Relaxed structures from a DFT study of HMe-amd adsorbed on Al/Sc-terminated Al3Sc(111)

They can include metastable forms and reference structures, such as a clean host or a free molecule. Learned potentials proposed many of the starting structures, and made any amorphous part.

A slab (Al48C4H10N2Sc16), relaxed in rev-vdW-DF2 with the first 32 atoms held:
80
Lattice="11.5808 0 0 -5.7904 10.0292 0 0 0 25" pbc="T T F"
Sc 0 0 6
Al 2.895 0 6
Sc 5.79 0 6
Al 8.686 0 6
Al -1.448 2.507 6
Al 1.448 2.507 6
Al 4.343 2.507 6
Al 7.238 2.507 6
Sc -2.895 5.015 6
Al 0 5.015 6
Sc 2.895 5.015 6
Al 5.79 5.015 6
Al -4.343 7.522 6
Al -1.448 7.522 6
Al 1.448 7.522 6
Al 4.343 7.522 6
Al 1.448 0.836 8.364
Al 4.343 0.836 8.364
Al 7.238 0.836 8.364
Al 10.133 0.836 8.364
Sc 0 3.343 8.364
Al 2.895 3.343 8.364
Sc 5.79 3.343 8.364
Al 8.686 3.343 8.364
Al -1.448 5.85 8.364
Al 1.448 5.85 8.364
Al 4.343 5.85 8.364
Al 7.238 5.85 8.364
Sc -2.895 8.358 8.364
Al 0 8.358 8.364
Sc 2.895 8.358 8.364
Al 5.79 8.358 8.364
Al 0.008 1.696 10.725
Sc 2.893 1.677 10.726
Al 5.765 1.668 10.72
Sc 8.677 1.671 10.749
Al 4.334 4.168 10.737
Sc 0.006 6.695 10.715
Sc 5.782 6.677 10.739
Al -4.338 9.198 10.719
Al 1.467 9.182 10.749
Al -1.471 4.198 10.791
Al 1.38 4.158 10.784
Al -2.893 6.665 10.777
Al 2.896 6.717 10.766
Al -1.507 9.154 10.761
Al 4.301 9.175 10.764
Al 7.18 4.147 10.905
Sc -0.005 0.026 13.025
Al -1.286 2.534 13.048
Sc 2.882 5.024 13.039
Al -4.298 7.67 13.022
Sc -0.028 9.997 13.012
Al 4.372 2.534 13.173
Al -1.458 7.556 13.217
Al 2.857 9.989 13.216
Al 2.885 0.002 13.261
Al 7.152 2.378 13.261
Al 1.467 2.518 13.28
Al 0.006 5.013 13.262
Sc 8.603 5.02 13.343
Al 5.722 5.064 13.303
Al 1.45 7.531 13.271
Al 4.316 7.535 13.273
N 7.79 3.407 14.756
C 7.003 4.596 15.099
H 9.041 1.883 15.498
N 8.045 5.592 15.504
H 6.781 7.283 15.589
C 8.396 2.687 15.886
H 5.281 3.543 15.898
H -2.863 5.125 16.126
C 5.939 4.379 16.175
C 7.593 6.818 16.171
H -3.156 7.534 16.22
H 5.307 5.269 16.312
H 7.632 2.222 16.534
H 9.042 3.324 16.52
H 6.411 4.14 17.147
H 7.217 6.622 17.19

A slab (Al48C4H10N2Sc16), relaxed in rev-vdW-DF2 with the first 32 atoms held:
80
Lattice="11.5808 0 0 -5.7904 10.0292 0 0 0 25" pbc="T T F"
Sc 0 0 6
Al 2.895 0 6
Sc 5.79 0 6
Al 8.686 0 6
Al -1.448 2.507 6
Al 1.448 2.507 6
Al 4.343 2.507 6
Al 7.238 2.507 6
Sc -2.895 5.015 6
Al 0 5.015 6
Sc 2.895 5.015 6
Al 5.79 5.015 6
Al -4.343 7.522 6
Al -1.448 7.522 6
Al 1.448 7.522 6
Al 4.343 7.522 6
Al 1.448 0.836 8.364
Al 4.343 0.836 8.364
Al 7.238 0.836 8.364
Al 10.133 0.836 8.364
Sc 0 3.343 8.364
Al 2.895 3.343 8.364
Sc 5.79 3.343 8.364
Al 8.686 3.343 8.364
Al -1.448 5.85 8.364
Al 1.448 5.85 8.364
Al 4.343 5.85 8.364
Al 7.238 5.85 8.364
Sc -2.895 8.358 8.364
Al 0 8.358 8.364
Sc 2.895 8.358 8.364
Al 5.79 8.358 8.364
Al 0.022 1.677 10.713
Sc 2.901 1.669 10.733
Al 5.774 1.688 10.714
Sc 0.013 6.714 10.715
Sc 5.778 6.712 10.689
Al -4.295 9.162 10.735
Al -1.492 9.161 10.745
Al 1.461 9.195 10.742
Al 4.326 9.189 10.73
Sc 8.689 1.671 10.844
Al -1.436 4.184 10.813
Al 1.412 4.174 10.776
Al 4.352 4.181 10.753
Al 7.2 4.165 10.829
Al -2.899 6.679 10.814
Al 2.89 6.747 10.764
Sc 2.872 5.047 13.043
Sc -5.746 10 12.977
Sc -0.043 10.025 12.994
Al 5.682 5.079 13.111
Al -1.218 2.538 13.179
Al 1.49 2.49 13.229
Al 4.349 2.541 13.232
Al 7.08 2.502 13.226
Sc 8.64 4.929 13.247
Al 0.008 5.061 13.174
Al -4.334 7.522 13.243
Al 4.311 7.579 13.214
Al -2.906 9.975 13.238
Al -1.474 7.518 13.271
Al 1.467 7.61 13.266
Al 8.651 0.093 13.399
N 8.077 3.284 14.741
C 9.336 2.572 15.009
N 9.017 1.085 15.301
H 11.037 0.503 15.536
H 6.288 3.971 15.641
H 8.15 1.048 15.859
C 7.278 3.599 15.948
H -1.37 4.283 15.979
C 10.068 0.367 16.053
H 4.042 9.324 16.079
H -0.431 2.809 16.213
C -1.457 3.199 16.158
H 7.108 2.713 16.591
H 7.755 4.377 16.565
H 10.188 0.746 17.079
H 9.646 3.056 17.145

A slab (Al48C4H10N2Sc16), relaxed in rev-vdW-DF2 with the first 32 atoms held:
80
Lattice="11.5808 0 0 -5.7904 10.0292 0 0 0 25" pbc="T T F"
Sc 0 0 6
Al 2.895 0 6
Sc 5.79 0 6
Al 8.686 0 6
Al -1.448 2.507 6
Al 1.448 2.507 6
Al 4.343 2.507 6
Al 7.238 2.507 6
Sc -2.895 5.015 6
Al 0 5.015 6
Sc 2.895 5.015 6
Al 5.79 5.015 6
Al -4.343 7.522 6
Al -1.448 7.522 6
Al 1.448 7.522 6
Al 4.343 7.522 6
Al 1.448 0.836 8.364
Al 4.343 0.836 8.364
Al 7.238 0.836 8.364
Al 10.133 0.836 8.364
Sc 0 3.343 8.364
Al 2.895 3.343 8.364
Sc 5.79 3.343 8.364
Al 8.686 3.343 8.364
Al -1.448 5.85 8.364
Al 1.448 5.85 8.364
Al 4.343 5.85 8.364
Al 7.238 5.85 8.364
Sc -2.895 8.358 8.364
Al 0 8.358 8.364
Sc 2.895 8.358 8.364
Al 5.79 8.358 8.364
Sc 2.889 1.658 10.708
Sc 8.68 1.673 10.727
Al -1.441 4.165 10.729
Al 7.235 4.17 10.721
Sc -0.001 6.694 10.749
Sc 5.782 6.696 10.742
Al 1.449 9.218 10.719
Al 4.33 9.208 10.737
Al 0.006 1.741 10.779
Al 5.778 1.736 10.76
Al 1.465 4.184 10.791
Al 4.318 4.184 10.778
Al -2.897 6.733 10.773
Al -4.324 9.179 10.761
Al -1.475 9.177 10.752
Al 2.89 6.753 10.891
Sc 0.019 0.023 13.032
Sc 5.78 0.025 13.017
Al 5.897 4.885 13.008
Sc -2.885 5.003 13.04
Al -0.07 4.873 13.061
Al 4.375 2.49 13.189
Al -1.465 7.558 13.228
Al 1.393 7.635 13.243
Al 2.897 9.999 13.173
Al 1.447 2.502 13.261
Al 7.24 2.501 13.277
Al 10.133 2.495 13.272
Sc 2.931 5.083 13.315
Al -4.33 7.554 13.277
Al 4.419 7.601 13.282
Al -2.899 10.018 13.267
N 2.016 6.585 14.758
C 3.447 6.732 15.059
N 3.983 5.359 15.337
H 5.009 5.415 15.363
H 0.077 6.313 15.544
C 1.083 6.584 15.903
H 3.383 8.724 15.935
C 3.783 7.726 16.17
H 2.513 4.194 16.335
H 4.873 7.82 16.292
H 1.009 7.585 16.366
C 3.531 4.567 16.501
H 4.191 3.691 16.578
H 1.355 5.863 16.686
H 3.353 7.409 17.138
H 3.57 5.131 17.449

A slab (Al48C4H10N2Sc16), relaxed in rev-vdW-DF2 with the first 32 atoms held:
80
Lattice="11.5808 0 0 -5.7904 10.0292 0 0 0 25" pbc="T T F"
Sc 0 0 6
Al 2.895 0 6
Sc 5.79 0 6
Al 8.686 0 6
Al -1.448 2.507 6
Al 1.448 2.507 6
Al 4.343 2.507 6
Al 7.238 2.507 6
Sc -2.895 5.015 6
Al 0 5.015 6
Sc 2.895 5.015 6
Al 5.79 5.015 6
Al -4.343 7.522 6
Al -1.448 7.522 6
Al 1.448 7.522 6
Al 4.343 7.522 6
Al 1.448 0.836 8.364
Al 4.343 0.836 8.364
Al 7.238 0.836 8.364
Al 10.133 0.836 8.364
Sc 0 3.343 8.364
Al 2.895 3.343 8.364
Sc 5.79 3.343 8.364
Al 8.686 3.343 8.364
Al -1.448 5.85 8.364
Al 1.448 5.85 8.364
Al 4.343 5.85 8.364
Al 7.238 5.85 8.364
Sc -2.895 8.358 8.364
Al 0 8.358 8.364
Sc 2.895 8.358 8.364
Al 5.79 8.358 8.364
Al 0 1.697 10.736
Sc 2.905 1.654 10.693
Sc 8.678 1.672 10.748
Al -1.458 4.168 10.724
Sc 5.812 6.685 10.684
Al 1.464 9.194 10.737
Al 4.326 9.188 10.729
Al 5.777 1.726 10.769
Al 1.423 4.165 10.849
Al 4.321 4.188 10.812
Al 7.183 4.156 10.752
Al -2.888 6.717 10.753
Sc 0.018 6.678 10.807
Al 2.897 6.699 10.819
Al -4.297 9.169 10.752
Al -1.462 9.173 10.757
Sc 0.006 0.015 13.014
Sc 5.781 0.019 13.032
Sc 8.633 5.013 13.02
Al 4.408 7.617 13.034
Al 1.46 2.404 13.112
Al -1.434 2.546 13.208
Al 5.795 4.98 13.178
Al -1.508 7.545 13.213
Al 2.884 10.016 13.244
Al 4.354 2.524 13.251
Al 7.205 2.518 13.269
Al -0.151 4.998 13.269
Al -4.344 7.545 13.257
Al 1.511 7.622 13.286
Al -2.898 10.003 13.257
Sc 2.816 5.091 13.364
N 1 5.066 14.807
C 1.684 6.318 15.106
N 3.058 5.873 15.512
H 0.266 3.264 15.617
H 3.961 7.779 15.64
H -0.04 7.392 15.872
C 0.654 4.231 15.969
H 2.961 5.048 16.116
H 4.951 6.431 16.24
C 3.929 6.834 16.2
C 1.006 7.2 16.156
H 1.507 8.174 16.26
H 1.519 4.004 16.622
H -0.125 4.705 16.591
H 1.008 6.704 17.146
H 3.58 7.048 17.224

A slab (Al48C4H10N2Sc16), relaxed in rev-vdW-DF2 with the first 32 atoms held:
80
Lattice="11.5808 0 0 -5.7904 10.0292 0 0 0 25" pbc="T T F"
Sc 0 0 6
Al 2.895 0 6
Sc 5.79 0 6
Al 8.686 0 6
Al -1.448 2.507 6
Al 1.448 2.507 6
Al 4.343 2.507 6
Al 7.238 2.507 6
Sc -2.895 5.015 6
Al 0 5.015 6
Sc 2.895 5.015 6
Al 5.79 5.015 6
Al -4.343 7.522 6
Al -1.448 7.522 6
Al 1.448 7.522 6
Al 4.343 7.522 6
Al 1.448 0.836 8.364
Al 4.343 0.836 8.364
Al 7.238 0.836 8.364
Al 10.133 0.836 8.364
Sc 0 3.343 8.364
Al 2.895 3.343 8.364
Sc 5.79 3.343 8.364
Al 8.686 3.343 8.364
Al -1.448 5.85 8.364
Al 1.448 5.85 8.364
Al 4.343 5.85 8.364
Al 7.238 5.85 8.364
Sc -2.895 8.358 8.364
Al 0 8.358 8.364
Sc 2.895 8.358 8.364
Al 5.79 8.358 8.364
Sc 2.883 1.671 10.728
Sc 8.677 1.656 10.718
Al 4.328 4.171 10.722
Al -4.335 9.21 10.727
Al -1.451 9.219 10.716
Al 1.48 9.176 10.738
Al -0.015 1.723 10.771
Al 5.786 1.745 10.758
Al -1.458 4.177 10.771
Al 1.412 4.161 10.752
Al 7.239 4.178 10.761
Sc -0.009 6.694 10.769
Al 2.89 6.721 10.767
Sc 5.803 6.692 10.768
Al 4.319 9.17 10.765
Al -2.902 6.754 10.866
Sc 5.826 0.04 12.983
Sc 2.869 5.001 13.046
Sc -5.784 10.018 13.034
Al 0.006 4.898 13.142
Al 5.684 4.858 13.063
Al -1.424 2.477 13.224
Al 7.207 2.481 13.235
Sc 8.63 5.005 13.165
Al 4.339 7.528 13.241
Al 1.499 7.568 13.227
Al -1.378 7.656 13.247
Al -2.882 10.005 13.176
Al 1.432 2.496 13.276
Al 4.324 2.493 13.277
Al -4.305 7.584 13.336
Al 2.909 10.009 13.277
N 7.821 6.367 14.817
C -2.411 6.017 15.14
N -1.504 7.191 15.23
H -0.555 6.824 15.402
H 5.814 6.43 15.486
C 6.815 6.209 15.888
H -2.8 8.641 16.049
H 8.829 4.081 16.063
H -1.064 8.997 16.235
C -2.215 5.022 16.268
H 6.79 5.184 16.289
C -1.82 8.198 16.272
H -1.149 4.764 16.354
H 7.005 6.911 16.72
H -2.563 5.39 17.253
H -1.832 7.747 17.276
